Orthorhombic Ag4Au2TaNbSe4S4 from first principles

Ag4Au2TaNbSe4S4 was modelled from Ag6TaNbS8 (P-4m2; itself a constructed crystal) by replacing 33.3% of the Ag by Au in an ordered pattern, then replacing 50% of the S by Se in an ordered pattern.

Our DFT code relaxed the cell in r2SCAN, with our DFT code's soft PAW datasets, plane waves to 500 eV, Gaussian smearing of 0.02 eV. That geometry also served for the hybrid HSE06 (VASP). A copy was also relaxed with PBEsol (our DFT code).

Computing times, on virtual CPUs of a shared AMD EPYC server
Method | k-points | One run
r2SCAN (our DFT code) | 3×3×4 | 69 s on 2 CPUs
PBEsol (our DFT code) | 3×3×4 | 62 s on 1 CPU
r2SCAN+SOC (our DFT code) | 3×3×4 | 71 s on 6 CPUs
mTASK (VASP) | 3×3×4 | not given
HSE06 (VASP) | 2×2×2 | not given
DD-RSH-CAM (our DFT code) | 2×2×2 | 66 s on 2 CPUs
One run is the wall time to compute the 16-atom cell from scratch, at fixed geometry with those k-points, plus any analysis of its bands, orbitals and charges, which differs between methods. One run of DD-RSH-CAM (our DFT code) leaves out the run for its permittivity.

The formation energy's elemental references include the S8 molecule.

Property | r2SCAN | HSE06 | PBEsol
Band gap (eV) | 1.44 | 2.10 | 1.09
Formation energy (eV/atom) | −0.496 | n/a | −0.404
Volume per atom (Å³) | 28.17 | n/a | 26.75
Mean static permittivity | 5.9 | n/a | 6.6

In r2SCAN the gap is indirect. The hybrid DD-RSH-CAM in our DFT code disagrees on the band gap, giving 2.68 eV.

At 0 K, r2SCAN finds no imaginary vibration at the zone centre. Its r2SCAN energy of mixing from Ag4Au2TaNbS8 and Ag4Au2TaNbSe8 in the P-4m2 structure is −4 meV/atom.

The crystal is orthorhombic (Pmm2). Its primitive cell in POSCAR format:
Ag4Au2TaNbSe4S4
1.0
-8.9314 0 0
0 -8.4941 0
0 0 5.9406
Se S Nb Au Ag Ta
4 4 1 2 4 1
Direct
0 0.2428 0.2639
0 0.7572 0.2639
0.5 0.2573 0.2668
0.5 0.7427 0.2668
0.2138 0 0.7292
0.7862 0 0.7292
0.287 0.5 0.7269
0.713 0.5 0.7269
0 0 0.502
0 0 0.0033
0.5 0.5 0.0048
0.7514 0.249 0.5037
0.2486 0.249 0.5037
0.2486 0.751 0.5037
0.7514 0.751 0.5037
0.5 0.5 0.5016